Relaxed structures from a DFT study of acac adsorbed on Co/Si-terminated CoSi(100) precovered with 15.4 Si per nm²

They can include metastable forms and reference structures, such as a clean host or a free molecule. Learned potentials proposed many of the starting structures, and made any amorphous part.

A slab (Co64Si88), relaxed in rev-vdW-DF2 with the first 64 atoms held:
152
Lattice="12.4992 0 0 0 12.4992 0 0 0 22.5" pbc="T T F"
Co 0 2.219 6
Co 6.25 2.219 6
Co 3.125 5.344 6
Co 9.374 5.344 6
Co 0 8.469 6
Co 6.25 8.469 6
Co 3.125 11.594 6
Co 9.374 11.594 6
Si 0.983 0 6.055
Si 7.232 0 6.055
Si 4.107 3.125 6.055
Si 10.357 3.125 6.055
Si 0.983 6.25 6.055
Si 7.232 6.25 6.055
Si 4.107 9.374 6.055
Si 10.357 9.374 6.055
Si 4.687 0.58 6.874
Si 10.937 0.58 6.874
Co 2.468 1.562 6.929
Co 8.718 1.562 6.929
Si 1.562 3.704 6.874
Si 7.812 3.704 6.874
Co 5.593 4.687 6.929
Co 11.842 4.687 6.929
Si 4.687 6.829 6.874
Si 10.937 6.829 6.874
Co 2.468 7.812 6.929
Co 8.718 7.812 6.929
Si 1.562 9.954 6.874
Si 7.812 9.954 6.874
Co 5.593 10.937 6.929
Co 11.842 10.937 6.929
Co 4.687 2.468 8.21
Co 10.937 2.468 8.21
Co 1.562 5.593 8.21
Co 7.812 5.593 8.21
Co 4.687 8.718 8.21
Co 10.937 8.718 8.21
Co 1.562 11.842 8.21
Co 7.812 11.842 8.21
Si 0.58 1.562 8.264
Si 6.829 1.562 8.264
Si 3.704 4.687 8.264
Si 9.954 4.687 8.264
Si 0.58 7.812 8.264
Si 6.829 7.812 8.264
Si 3.704 10.937 8.264
Si 9.954 10.937 8.264
Co 5.344 0 9.139
Co 11.594 0 9.139
Si 3.125 0.983 9.084
Si 9.374 0.983 9.084
Co 2.219 3.125 9.139
Co 8.469 3.125 9.139
Si 0 4.107 9.084
Si 6.25 4.107 9.084
Co 5.344 6.25 9.139
Co 11.594 6.25 9.139
Si 3.125 7.232 9.084
Si 9.374 7.232 9.084
Co 2.219 9.374 9.139
Co 8.469 9.374 9.139
Si 0 10.357 9.084
Si 6.25 10.357 9.084
Co 0.003 2.207 10.427
Co 6.245 2.214 10.431
Co 3.125 5.338 10.436
Co 9.376 5.329 10.437
Co 0.003 8.456 10.427
Co 6.245 8.463 10.431
Co 3.125 11.588 10.436
Co 9.376 11.578 10.437
Si 7.234 0.001 10.475
Si 4.117 3.138 10.492
Si 10.361 3.121 10.48
Si 0.984 6.247 10.473
Si 7.234 6.251 10.475
Si 4.117 9.388 10.492
Si 10.361 9.371 10.48
Si 0.984 12.497 10.473
Si 4.693 0.591 11.31
Si 10.945 0.557 11.287
Co 2.493 1.569 11.308
Co 8.731 1.551 11.313
Si 1.567 3.707 11.289
Si 7.815 3.704 11.286
Co 5.602 4.712 11.347
Si 4.693 6.841 11.31
Si 10.945 6.806 11.287
Co 2.494 7.819 11.308
Co 8.731 7.801 11.313
Si 1.567 9.957 11.289
Si 7.815 9.953 11.287
Co 5.602 10.962 11.347
Co 11.835 4.685 11.374
Co 11.835 10.934 11.374
Si 0.612 1.51 12.71
Si 6.828 1.535 12.745
Co 10.982 2.392 12.657
Co 4.729 2.482 12.702
Co 1.556 5.589 12.674
Co 7.821 5.607 12.68
Si 0.612 7.759 12.71
Si 6.828 7.784 12.746
Co 10.982 8.642 12.656
Co 4.729 8.732 12.703
Co 1.556 11.839 12.675
Co 7.821 11.857 12.68
Si 9.956 4.625 12.783
Si 3.712 4.665 12.764
Si 3.712 10.915 12.764
Si 9.956 10.874 12.783
Si 3.12 0.943 13.41
Si 9.398 0.903 13.422
Si 3.12 7.192 13.409
Si 9.398 7.152 13.422
Co 8.453 3.017 13.48
Co 2.186 3.061 13.531
Si 0.018 3.973 13.454
Si 6.296 4.115 13.452
Co 2.186 9.309 13.53
Co 8.453 9.266 13.48
Si 0.019 10.222 13.454
Si 6.296 10.365 13.453
Co 5.231 6.218 13.648
Co 5.23 12.469 13.649
Co 11.544 6.151 13.697
Co 11.544 12.401 13.698
Si 11.561 2.104 15.014
Si 1.492 5.439 15.034
Si 7.761 6.031 15.044
Si 11.563 8.352 15.014
Si 1.49 11.69 15.034
Si 7.764 12.28 15.045
Si 5.356 2.742 15.145
Si 5.356 8.996 15.148
Si 7.577 2.066 15.482
Si 9.577 3.217 15.522
Si 10.166 5.48 15.488
Si 7.576 8.316 15.482
Si 9.578 9.464 15.523
Si 10.166 11.728 15.489
Si 3.122 2.217 15.581
Si 3.722 6.176 15.568
Si 3.122 8.467 15.581
Si 3.72 12.425 15.568
Si 1.058 3.252 15.741
Si 1.058 9.502 15.74
Si 5.757 5.031 15.831
Si 5.757 11.284 15.832
Si 12.179 0.216 16.262
Si 12.181 6.464 16.26

A slab (Co64Si88), relaxed in rev-vdW-DF2 with the first 64 atoms held:
152
Lattice="12.4992 0 0 0 12.4992 0 0 0 22.5" pbc="T T F"
Co 0 2.219 6
Co 6.25 2.219 6
Co 3.125 5.344 6
Co 9.374 5.344 6
Co 0 8.469 6
Co 6.25 8.469 6
Co 3.125 11.594 6
Co 9.374 11.594 6
Si 0.983 0 6.055
Si 7.232 0 6.055
Si 4.107 3.125 6.055
Si 10.357 3.125 6.055
Si 0.983 6.25 6.055
Si 7.232 6.25 6.055
Si 4.107 9.374 6.055
Si 10.357 9.374 6.055
Si 4.687 0.58 6.874
Si 10.937 0.58 6.874
Co 2.468 1.562 6.929
Co 8.718 1.562 6.929
Si 1.562 3.704 6.874
Si 7.812 3.704 6.874
Co 5.593 4.687 6.929
Co 11.842 4.687 6.929
Si 4.687 6.829 6.874
Si 10.937 6.829 6.874
Co 2.468 7.812 6.929
Co 8.718 7.812 6.929
Si 1.562 9.954 6.874
Si 7.812 9.954 6.874
Co 5.593 10.937 6.929
Co 11.842 10.937 6.929
Co 4.687 2.468 8.21
Co 10.937 2.468 8.21
Co 1.562 5.593 8.21
Co 7.812 5.593 8.21
Co 4.687 8.718 8.21
Co 10.937 8.718 8.21
Co 1.562 11.842 8.21
Co 7.812 11.842 8.21
Si 0.58 1.562 8.264
Si 6.829 1.562 8.264
Si 3.704 4.687 8.264
Si 9.954 4.687 8.264
Si 0.58 7.812 8.264
Si 6.829 7.812 8.264
Si 3.704 10.937 8.264
Si 9.954 10.937 8.264
Co 5.344 0 9.139
Co 11.594 0 9.139
Si 3.125 0.983 9.084
Si 9.374 0.983 9.084
Co 2.219 3.125 9.139
Co 8.469 3.125 9.139
Si 0 4.107 9.084
Si 6.25 4.107 9.084
Co 5.344 6.25 9.139
Co 11.594 6.25 9.139
Si 3.125 7.232 9.084
Si 9.374 7.232 9.084
Co 2.219 9.374 9.139
Co 8.469 9.374 9.139
Si 0 10.357 9.084
Si 6.25 10.357 9.084
Co 0.01 2.225 10.435
Co 6.242 2.213 10.425
Co 9.383 5.332 10.425
Co 0.004 8.457 10.416
Co 6.24 8.462 10.421
Co 3.157 11.595 10.416
Co 9.376 11.595 10.419
Si 0.989 0.016 10.471
Si 7.23 0 10.472
Si 4.102 3.124 10.505
Si 10.372 3.133 10.501
Co 3.114 5.333 10.454
Si 0.982 6.234 10.503
Si 7.227 6.244 10.465
Si 4.111 9.382 10.501
Si 10.364 9.386 10.477
Si 4.71 0.578 11.311
Si 10.955 0.583 11.291
Co 2.477 1.557 11.333
Co 8.744 1.553 11.301
Si 1.574 3.696 11.332
Si 7.815 3.707 11.267
Si 4.684 6.825 11.309
Si 10.953 6.814 11.296
Co 2.47 7.806 11.336
Co 8.728 7.803 11.277
Si 1.572 9.953 11.256
Si 7.807 9.961 11.266
Co 5.567 4.699 11.372
Co 11.861 4.684 11.392
Co 5.588 10.94 11.399
Co 11.824 10.966 11.359
Co 7.809 5.595 12.639
Co 10.95 8.706 12.618
Co 1.567 11.815 12.551
Co 7.832 11.845 12.649
Si 6.861 1.533 12.706
Co 4.739 2.43 12.709
Co 10.967 2.41 12.659
Co 1.538 5.626 12.736
Si 0.545 7.824 12.749
Si 6.853 7.786 12.705
Co 4.735 8.67 12.697
Si 9.98 4.65 12.786
Si 3.683 4.658 12.82
Si 3.707 10.939 12.818
Si 9.969 10.923 12.756
Si 0.572 1.44 12.882
Si 3.137 0.849 13.426
Si 9.384 0.908 13.427
Co 8.457 3.058 13.44
Si 6.303 4.046 13.438
Si 9.382 7.14 13.356
Co 8.489 9.286 13.42
Co 2.241 2.978 13.53
Si 0.084 3.991 13.524
Si 3.141 7.188 13.47
Co 2.237 9.316 13.464
Si 0.098 10.268 13.46
Si 6.324 10.271 13.51
Co 5.303 6.201 13.72
Co 11.514 6.199 13.655
Co 5.361 12.46 13.694
Co 11.529 12.348 13.844
Si 7.668 5.871 15.024
Si 1.153 6.543 15.015
Si 7.62 11.88 15.044
Si 5.379 2.452 15.105
Si 5.259 8.739 15.114
Si 9.967 8.962 15.113
Si 9.38 2.394 15.453
Si 11.61 3.018 15.454
Si 3.338 3.53 15.451
Si 1.149 8.916 15.542
Si 3.243 9.913 15.473
Si 3.889 12.19 15.547
Si 2.208 1.509 15.629
Si 7.455 3.604 15.635
Si 3.813 5.853 15.557
Si 10.038 6.651 15.645
Si 7.582 9.592 15.615
Si 9.861 0.065 15.723
Si 11.696 10.495 15.695
Si 12.48 0.849 15.77
Si 11.902 5.293 15.968
Si 5.949 0.512 16.288
Si 5.859 6.804 16.278
Si 11.446 12.072 17.518

A slab (C5Co64H7O2Si88), relaxed in rev-vdW-DF2 with the first 64 atoms held:
166
Lattice="12.4992 0 0 0 12.4992 0 0 0 27.5" pbc="T T F"
Co 0 2.219 6
Co 6.25 2.219 6
Co 3.125 5.344 6
Co 9.374 5.344 6
Co 0 8.469 6
Co 6.25 8.469 6
Co 3.125 11.594 6
Co 9.374 11.594 6
Si 0.983 0 6.055
Si 7.232 0 6.055
Si 4.107 3.125 6.055
Si 10.357 3.125 6.055
Si 0.983 6.25 6.055
Si 7.232 6.25 6.055
Si 4.107 9.374 6.055
Si 10.357 9.374 6.055
Si 4.687 0.58 6.874
Si 10.937 0.58 6.874
Co 2.468 1.562 6.929
Co 8.718 1.562 6.929
Si 1.562 3.704 6.874
Si 7.812 3.704 6.874
Co 5.593 4.687 6.929
Co 11.842 4.687 6.929
Si 4.687 6.829 6.874
Si 10.937 6.829 6.874
Co 2.468 7.812 6.929
Co 8.718 7.812 6.929
Si 1.562 9.954 6.874
Si 7.812 9.954 6.874
Co 5.593 10.937 6.929
Co 11.842 10.937 6.929
Co 4.687 2.468 8.21
Co 10.937 2.468 8.21
Co 1.562 5.593 8.21
Co 7.812 5.593 8.21
Co 4.687 8.718 8.21
Co 10.937 8.718 8.21
Co 1.562 11.842 8.21
Co 7.812 11.842 8.21
Si 0.58 1.562 8.264
Si 6.829 1.562 8.264
Si 3.704 4.687 8.264
Si 9.954 4.687 8.264
Si 0.58 7.812 8.264
Si 6.829 7.812 8.264
Si 3.704 10.937 8.264
Si 9.954 10.937 8.264
Co 5.344 0 9.138
Co 11.594 0 9.138
Si 3.125 0.983 9.084
Si 9.374 0.983 9.084
Co 2.219 3.125 9.138
Co 8.469 3.125 9.138
Si 0 4.107 9.084
Si 6.25 4.107 9.084
Co 5.344 6.25 9.138
Co 11.594 6.25 9.138
Si 3.125 7.232 9.084
Si 9.374 7.232 9.084
Co 2.219 9.374 9.138
Co 8.469 9.374 9.138
Si 0 10.357 9.084
Si 6.25 10.357 9.084
Co 6.25 2.211 10.436
Co 12.486 2.207 10.421
Co 3.124 5.337 10.413
Co 9.376 5.336 10.447
Co 6.269 8.479 10.421
Co 12.498 8.459 10.418
Co 3.137 11.587 10.432
Si 4.119 3.131 10.481
Si 10.352 3.129 10.505
Si 0.976 6.241 10.466
Si 7.238 6.252 10.497
Si 4.125 9.397 10.482
Si 10.356 9.383 10.496
Co 9.366 11.596 10.457
Si 0.976 12.487 10.461
Si 7.226 12.496 10.519
Co 2.477 1.557 11.249
Si 4.71 0.582 11.306
Si 10.944 0.581 11.301
Co 8.713 1.558 11.35
Si 1.551 3.712 11.256
Si 7.81 3.715 11.306
Si 4.71 6.817 11.274
Si 10.949 6.823 11.296
Co 2.48 7.8 11.271
Co 8.729 7.808 11.323
Si 1.571 9.952 11.266
Si 7.817 9.967 11.321
Co 5.615 4.689 11.352
Co 11.83 4.688 11.399
Co 11.826 10.947 11.382
Co 5.608 10.959 11.406
Co 1.569 5.585 12.649
Co 4.71 8.675 12.582
Co 1.55 11.823 12.635
Si 0.617 1.53 12.699
Co 10.993 2.426 12.708
Co 4.698 2.465 12.677
Si 3.717 4.665 12.709
Co 7.816 5.622 12.732
Si 0.631 7.77 12.699
Co 11.019 8.681 12.675
Si 6.788 1.526 12.841
Si 9.967 4.66 12.822
Si 6.821 7.798 12.803
Si 3.73 10.904 12.799
Si 9.974 10.915 12.826
Co 7.788 11.857 12.788
Si 3.093 0.871 13.295
Si 9.42 0.927 13.43
Co 2.254 3.045 13.392
Si 3.143 7.143 13.351
Si 9.432 7.18 13.415
Co 2.258 9.274 13.442
Co 8.442 3.057 13.498
Si 0.088 4.007 13.509
Si 6.28 4.017 13.51
Co 8.507 9.287 13.483
Si 0.084 10.242 13.462
Co 5.231 6.132 13.616
Si 6.274 10.251 13.565
Co 11.587 6.219 13.706
Co 5.169 12.462 13.767
Co 11.603 12.462 13.751
Si 3.7 2.466 15.049
Si 11.692 2.221 15.099
Si 1.446 5.578 15.061
Si 7.871 6.17 15.12
Si 11.672 8.459 15.058
Si 1.318 11.89 15.062
Si 7.868 12.421 15.128
Si 3.438 8.699 15.324
Si 7.645 2.231 15.531
Si 9.672 3.325 15.461
Si 10.233 5.586 15.505
Si 7.668 8.448 15.524
Si 9.666 9.57 15.487
Si 10.212 11.839 15.539
Si 1.379 3.275 15.599
Si 3.728 6.378 15.606
Si 1.268 9.601 15.639
Si 3.514 0.18 15.664
Si 5.606 9.527 15.733
Si 5.796 5.318 15.752
Si 5.848 11.768 16.009
Si 5.604 3.095 16.316
Si 12.197 6.583 16.338
Si 12.119 0.358 16.433
O 5.474 0.075 17.454
C 4.031 0.133 17.618
H 3.793 10.462 17.801
O 5.379 2.851 17.956
C 3.556 1.348 18.327
C 3.516 11.383 18.331
H 2.419 11.411 18.415
C 4.146 2.549 18.49
H 3.399 4.551 18.615
H 2.569 1.238 18.783
C 3.554 3.676 19.271
H 3.947 11.345 19.345
H 2.593 3.396 19.72
H 4.247 3.992 20.067

A slab (C5Co64H7O2Si88), relaxed in rev-vdW-DF2 with the first 64 atoms held:
166
Lattice="12.4992 0 0 0 12.4992 0 0 0 27.5" pbc="T T F"
Co 0 2.219 6
Co 6.25 2.219 6
Co 3.125 5.344 6
Co 9.374 5.344 6
Co 0 8.469 6
Co 6.25 8.469 6
Co 3.125 11.594 6
Co 9.374 11.594 6
Si 0.983 0 6.055
Si 7.232 0 6.055
Si 4.107 3.125 6.055
Si 10.357 3.125 6.055
Si 0.983 6.25 6.055
Si 7.232 6.25 6.055
Si 4.107 9.374 6.055
Si 10.357 9.374 6.055
Si 4.687 0.58 6.874
Si 10.937 0.58 6.874
Co 2.468 1.562 6.929
Co 8.718 1.562 6.929
Si 1.562 3.704 6.874
Si 7.812 3.704 6.874
Co 5.593 4.687 6.929
Co 11.842 4.687 6.929
Si 4.687 6.829 6.874
Si 10.937 6.829 6.874
Co 2.468 7.812 6.929
Co 8.718 7.812 6.929
Si 1.562 9.954 6.874
Si 7.812 9.954 6.874
Co 5.593 10.937 6.929
Co 11.842 10.937 6.929
Co 4.687 2.468 8.21
Co 10.937 2.468 8.21
Co 1.562 5.593 8.21
Co 7.812 5.593 8.21
Co 4.687 8.718 8.21
Co 10.937 8.718 8.21
Co 1.562 11.842 8.21
Co 7.812 11.842 8.21
Si 0.58 1.562 8.264
Si 6.829 1.562 8.264
Si 3.704 4.687 8.264
Si 9.954 4.687 8.264
Si 0.58 7.812 8.264
Si 6.829 7.812 8.264
Si 3.704 10.937 8.264
Si 9.954 10.937 8.264
Co 5.344 0 9.138
Co 11.594 0 9.138
Si 3.125 0.983 9.084
Si 9.374 0.983 9.084
Co 2.219 3.125 9.138
Co 8.469 3.125 9.138
Si 0 4.107 9.084
Si 6.25 4.107 9.084
Co 5.344 6.25 9.138
Co 11.594 6.25 9.138
Si 3.125 7.232 9.084
Si 9.374 7.232 9.084
Co 2.219 9.374 9.138
Co 8.469 9.374 9.138
Si 0 10.357 9.084
Si 6.25 10.357 9.084
Co 6.256 2.219 10.42
Co 12.494 2.208 10.423
Co 3.125 5.335 10.421
Co 9.374 5.338 10.448
Co 0 8.462 10.424
Co 6.263 8.466 10.417
Co 3.13 11.586 10.425
Si 4.12 3.14 10.472
Si 10.355 3.129 10.499
Si 0.979 6.242 10.472
Si 7.235 6.251 10.5
Si 4.12 9.386 10.475
Si 10.357 9.379 10.498
Co 9.367 11.59 10.455
Si 0.979 12.49 10.468
Si 7.229 12.49 10.501
Si 4.705 0.575 11.286
Si 10.944 0.575 11.302
Co 2.479 1.562 11.275
Co 8.715 1.556 11.341
Si 1.56 3.706 11.274
Si 7.81 3.723 11.301
Si 4.704 6.812 11.283
Si 10.951 6.822 11.298
Co 2.479 7.802 11.288
Co 8.728 7.804 11.331
Si 1.569 9.956 11.277
Si 7.81 9.954 11.314
Co 5.612 4.703 11.354
Co 11.832 4.69 11.389
Co 5.614 10.929 11.36
Co 11.831 10.943 11.389
Co 4.706 2.492 12.611
Co 4.701 8.668 12.584
Si 0.623 1.523 12.707
Co 10.999 2.428 12.693
Co 1.574 5.58 12.66
Co 7.8 5.623 12.743
Si 0.632 7.775 12.717
Co 11.018 8.67 12.684
Co 1.571 11.837 12.657
Si 6.792 1.554 12.764
Si 3.72 4.651 12.751
Si 9.962 4.662 12.812
Si 6.808 7.799 12.8
Si 3.734 10.891 12.773
Si 9.954 10.904 12.81
Co 7.778 11.845 12.75
Si 3.159 0.908 13.333
Si 9.413 0.924 13.437
Si 3.147 7.149 13.376
Si 9.431 7.176 13.422
Co 2.253 3.031 13.467
Co 8.455 3.052 13.483
Si 0.078 4.003 13.483
Si 6.274 4.009 13.521
Co 2.252 9.287 13.469
Co 8.491 9.277 13.481
Si 0.073 10.26 13.479
Co 5.24 12.453 13.544
Si 6.243 10.26 13.564
Co 5.24 6.122 13.669
Co 11.585 6.197 13.719
Co 11.573 12.445 13.693
Si 7.557 12.493 14.997
Si 11.65 2.262 15.061
Si 1.402 5.627 15.062
Si 7.779 6.207 15.1
Si 11.617 8.53 15.078
Si 1.484 11.834 15.051
Si 3.436 2.409 15.327
Si 3.41 8.714 15.377
Si 3.783 0.067 15.534
Si 7.538 2.296 15.455
Si 9.614 3.33 15.49
Si 10.175 5.606 15.498
Si 7.64 8.491 15.536
Si 9.612 9.671 15.478
Si 10.119 11.966 15.482
Si 1.277 3.353 15.673
Si 3.678 6.405 15.651
Si 1.247 9.586 15.681
Si 5.57 9.566 15.741
Si 5.738 5.376 15.871
Si 5.482 3.127 16.248
Si 12.181 0.342 16.263
Si 12.133 6.627 16.331
Si 5.806 11.762 16.382
O 5.386 2.653 17.919
H 8.507 11.439 17.998
O 5.995 12.453 17.966
H 6.878 4.791 18.622
C 7.041 0.323 18.685
C 6.36 2.732 18.825
C 8.074 11.786 18.957
C 7.141 1.632 19.172
C 6.588 4.079 19.418
H 7.614 10.9 19.425
H 8.887 12.162 19.589
H 5.648 4.464 19.844
H 7.953 1.822 19.875
H 7.366 4.067 20.19

A slab (C5Co64H7O2Si88), relaxed in rev-vdW-DF2 with the first 64 atoms held:
166
Lattice="12.4992 0 0 0 12.4992 0 0 0 27.5" pbc="T T F"
Co 0 2.219 6
Co 6.25 2.219 6
Co 3.125 5.344 6
Co 9.374 5.344 6
Co 0 8.469 6
Co 6.25 8.469 6
Co 3.125 11.594 6
Co 9.374 11.594 6
Si 0.983 0 6.055
Si 7.232 0 6.055
Si 4.107 3.125 6.055
Si 10.357 3.125 6.055
Si 0.983 6.25 6.055
Si 7.232 6.25 6.055
Si 4.107 9.374 6.055
Si 10.357 9.374 6.055
Si 4.687 0.58 6.874
Si 10.937 0.58 6.874
Co 2.468 1.562 6.929
Co 8.718 1.562 6.929
Si 1.562 3.704 6.874
Si 7.812 3.704 6.874
Co 5.593 4.687 6.929
Co 11.842 4.687 6.929
Si 4.687 6.829 6.874
Si 10.937 6.829 6.874
Co 2.468 7.812 6.929
Co 8.718 7.812 6.929
Si 1.562 9.954 6.874
Si 7.812 9.954 6.874
Co 5.593 10.937 6.929
Co 11.842 10.937 6.929
Co 4.687 2.468 8.21
Co 10.937 2.468 8.21
Co 1.562 5.593 8.21
Co 7.812 5.593 8.21
Co 4.687 8.718 8.21
Co 10.937 8.718 8.21
Co 1.562 11.842 8.21
Co 7.812 11.842 8.21
Si 0.58 1.562 8.264
Si 6.829 1.562 8.264
Si 3.704 4.687 8.264
Si 9.954 4.687 8.264
Si 0.58 7.812 8.264
Si 6.829 7.812 8.264
Si 3.704 10.937 8.264
Si 9.954 10.937 8.264
Co 5.344 0 9.138
Co 11.594 0 9.138
Si 3.125 0.983 9.084
Si 9.374 0.983 9.084
Co 2.219 3.125 9.138
Co 8.469 3.125 9.138
Si 0 4.107 9.084
Si 6.25 4.107 9.084
Co 5.344 6.25 9.138
Co 11.594 6.25 9.138
Si 3.125 7.232 9.084
Si 9.374 7.232 9.084
Co 2.219 9.374 9.138
Co 8.469 9.374 9.138
Si 0 10.357 9.084
Si 6.25 10.357 9.084
Co 0.006 2.212 10.395
Co 6.251 2.232 10.441
Si 10.356 3.146 10.448
Co 3.149 5.341 10.43
Co 9.354 5.332 10.446
Co 0.009 8.462 10.419
Co 3.132 11.579 10.438
Co 9.36 11.581 10.425
Si 4.114 3.138 10.494
Si 7.219 6.241 10.509
Si 0.998 6.256 10.48
Co 6.244 8.456 10.455
Si 4.109 9.371 10.502
Si 10.362 9.374 10.469
Si 0.997 12.484 10.484
Si 7.221 12.487 10.477
Si 10.932 0.575 11.237
Si 4.679 0.581 11.297
Co 2.502 1.556 11.315
Co 8.701 1.566 11.335
Si 1.56 3.708 11.263
Si 7.829 3.717 11.325
Co 11.84 4.687 11.332
Si 4.687 6.804 11.347
Si 10.94 6.824 11.27
Co 2.503 7.81 11.345
Co 8.724 7.807 11.334
Si 7.813 9.928 11.314
Si 1.56 9.965 11.285
Co 11.85 10.952 11.326
Co 5.612 4.679 11.42
Co 5.6 10.939 11.362
Co 10.963 2.425 12.536
Si 0.604 1.554 12.641
Co 1.579 5.579 12.606
Co 10.973 8.702 12.597
Si 6.844 1.541 12.692
Co 4.719 2.439 12.705
Si 0.605 7.773 12.747
Co 4.739 8.665 12.713
Si 9.982 10.925 12.703
Co 7.82 11.767 12.678
Co 1.55 11.852 12.707
Si 9.972 4.636 12.773
Si 3.702 4.664 12.787
Co 7.808 5.579 12.762
Si 6.887 7.801 12.758
Si 3.721 10.934 12.796
Si 9.399 0.874 13.409
Co 2.185 9.374 13.449
Co 11.534 0.058 13.539
Si 3.073 0.957 13.501
Co 2.143 3.103 13.45
Si 12.497 4.028 13.473
Co 11.584 6.221 13.495
Si 9.446 7.138 13.451
Si 12.489 10.281 13.477
Co 5.239 0.014 13.575
Si 6.301 3.985 13.557
Si 3.036 7.206 13.581
Si 6.218 10.356 13.552
Co 8.565 2.988 13.693
Co 5.229 6.178 13.709
Co 8.593 9.31 13.713
Si 11.322 2.096 14.796
Si 5.327 8.363 14.915
Si 10.643 9.306 14.93
Si 5.179 2.017 15.034
Si 8.149 11.6 15.041
Si 7.759 5.884 15.152
Si 2.178 10.849 15.199
Si 0.493 0.061 15.336
Si 7.517 1.462 15.256
Si 1.834 4.352 15.307
Si 12.084 7.481 15.395
Si 7.634 8.21 15.532
Si 2.06 1.955 15.571
Si 9.652 4.531 15.562
Si 3.843 5.689 15.619
Si 1.768 8.523 15.598
Si 10.685 11.622 15.569
Si 11.969 5.157 15.67
Si 4.258 12.028 15.7
Si 5.879 4.558 15.844
Si 6.134 10.697 16.05
Si 9.417 2.372 16.248
Si 3.759 7.803 16.584
Si 3.927 1.529 17.012
C 7.39 8.759 17.453
O 6.495 9.896 17.468
H 9.162 10.014 17.58
O 4.37 8.065 18.127
H 9.424 8.329 18.105
C 8.707 9.165 18.113
C 6.765 7.606 18.173
C 5.483 7.319 18.501
H 7.497 6.888 18.557
H 4.404 5.493 18.836
H 8.527 9.467 19.157
C 5.108 6.156 19.366
H 5.985 5.569 19.664
H 4.592 6.518 20.269

A slab (C5Co64H7O2Si88), relaxed in rev-vdW-DF2 with the first 64 atoms held:
166
Lattice="12.4992 0 0 0 12.4992 0 0 0 27.5" pbc="T T F"
Co 0 2.219 6
Co 6.25 2.219 6
Co 3.125 5.344 6
Co 9.374 5.344 6
Co 0 8.469 6
Co 6.25 8.469 6
Co 3.125 11.594 6
Co 9.374 11.594 6
Si 0.983 0 6.055
Si 7.232 0 6.055
Si 4.107 3.125 6.055
Si 10.357 3.125 6.055
Si 0.983 6.25 6.055
Si 7.232 6.25 6.055
Si 4.107 9.374 6.055
Si 10.357 9.374 6.055
Si 4.687 0.58 6.874
Si 10.937 0.58 6.874
Co 2.468 1.562 6.929
Co 8.718 1.562 6.929
Si 1.562 3.704 6.874
Si 7.812 3.704 6.874
Co 5.593 4.687 6.929
Co 11.842 4.687 6.929
Si 4.687 6.829 6.874
Si 10.937 6.829 6.874
Co 2.468 7.812 6.929
Co 8.718 7.812 6.929
Si 1.562 9.954 6.874
Si 7.812 9.954 6.874
Co 5.593 10.937 6.929
Co 11.842 10.937 6.929
Co 4.687 2.468 8.21
Co 10.937 2.468 8.21
Co 1.562 5.593 8.21
Co 7.812 5.593 8.21
Co 4.687 8.718 8.21
Co 10.937 8.718 8.21
Co 1.562 11.842 8.21
Co 7.812 11.842 8.21
Si 0.58 1.562 8.264
Si 6.829 1.562 8.264
Si 3.704 4.687 8.264
Si 9.954 4.687 8.264
Si 0.58 7.812 8.264
Si 6.829 7.812 8.264
Si 3.704 10.937 8.264
Si 9.954 10.937 8.264
Co 5.344 0 9.138
Co 11.594 0 9.138
Si 3.125 0.983 9.084
Si 9.374 0.983 9.084
Co 2.219 3.125 9.138
Co 8.469 3.125 9.138
Si 0 4.107 9.084
Si 6.25 4.107 9.084
Co 5.344 6.25 9.138
Co 11.594 6.25 9.138
Si 3.125 7.232 9.084
Si 9.374 7.232 9.084
Co 2.219 9.374 9.138
Co 8.469 9.374 9.138
Si 0 10.357 9.084
Si 6.25 10.357 9.084
Co 0.001 2.211 10.428
Co 6.251 2.203 10.425
Co 3.115 5.329 10.423
Co 9.379 5.346 10.447
Co 6.255 8.479 10.411
Co 12.492 8.453 10.424
Co 3.129 11.592 10.426
Co 9.372 11.588 10.443
Si 4.113 3.125 10.489
Si 10.361 3.129 10.497
Si 0.978 6.236 10.485
Si 7.236 6.25 10.484
Si 4.112 9.392 10.48
Si 10.356 9.373 10.501
Si 0.979 12.496 10.475
Si 7.232 12.498 10.496
Si 4.702 0.572 11.304
Si 10.95 0.569 11.305
Co 2.49 1.556 11.301
Co 8.731 1.551 11.327
Si 1.568 3.712 11.287
Si 7.821 3.704 11.281
Co 5.606 4.674 11.318
Si 4.69 6.83 11.258
Si 10.948 6.824 11.315
Co 2.481 7.795 11.295
Co 8.726 7.813 11.338
Si 1.557 9.953 11.268
Si 7.809 9.974 11.294
Co 11.834 4.694 11.384
Co 11.825 10.933 11.386
Co 5.598 10.959 11.367
Co 4.701 8.729 12.61
Co 1.577 11.837 12.646
Si 0.62 1.523 12.722
Co 4.711 2.432 12.662
Co 11.003 2.424 12.689
Co 1.587 5.593 12.703
Co 7.821 5.608 12.682
Si 0.621 7.765 12.718
Si 6.805 7.823 12.716
Co 10.983 8.663 12.708
Co 7.79 11.858 12.721
Si 6.812 1.513 12.783
Si 3.732 4.657 12.78
Si 9.964 4.671 12.818
Si 3.72 10.902 12.776
Si 9.953 10.91 12.81
Si 3.141 0.908 13.396
Si 9.42 0.929 13.436
Si 6.296 4.02 13.432
Co 5.334 6.203 13.435
Si 3.202 7.119 13.389
Co 2.225 9.286 13.431
Co 2.215 3.045 13.484
Co 8.472 3.033 13.454
Si 0.056 4.008 13.464
Si 9.395 7.171 13.474
Co 8.446 9.302 13.486
Si 0.061 10.245 13.471
Si 6.278 10.236 13.52
Co 11.606 6.196 13.746
Co 11.579 12.434 13.707
Co 5.27 12.327 13.761
Si 7.294 6.352 14.928
Si 7.592 0.019 15.022
Si 1.272 11.867 15.047
Si 11.546 2.372 15.111
Si 1.332 5.713 15.089
Si 11.606 8.543 15.099
Si 3.492 8.775 15.206
Si 3.2 2.297 15.471
Si 7.56 2.302 15.51
Si 5.36 3.158 15.473
Si 9.521 3.508 15.463
Si 9.99 5.806 15.496
Si 7.499 8.621 15.494
Si 9.579 9.661 15.472
Si 10.078 11.961 15.469
Si 1.253 9.59 15.622
Si 3.584 12.486 15.609
Si 1.184 3.439 15.67
Si 5.254 5.456 15.652
Si 3.307 6.644 16.198
Si 5.462 9.523 16.236
Si 12.052 0.434 16.318
Si 5.719 11.829 16.261
Si 12.01 6.628 16.356
O 5.116 8.718 17.784
O 3.011 6.589 17.896
C 4.45 9.158 18.835
H 4.715 11.284 18.77
C 2.738 7.277 18.979
H 0.7 6.715 19.196
C 3.383 8.447 19.393
C 4.907 10.437 19.455
H 5.997 10.411 19.608
C 1.63 6.691 19.791
H 1.84 5.629 19.995
H 2.985 8.874 20.313
H 4.402 10.634 20.406
H 1.474 7.224 20.735
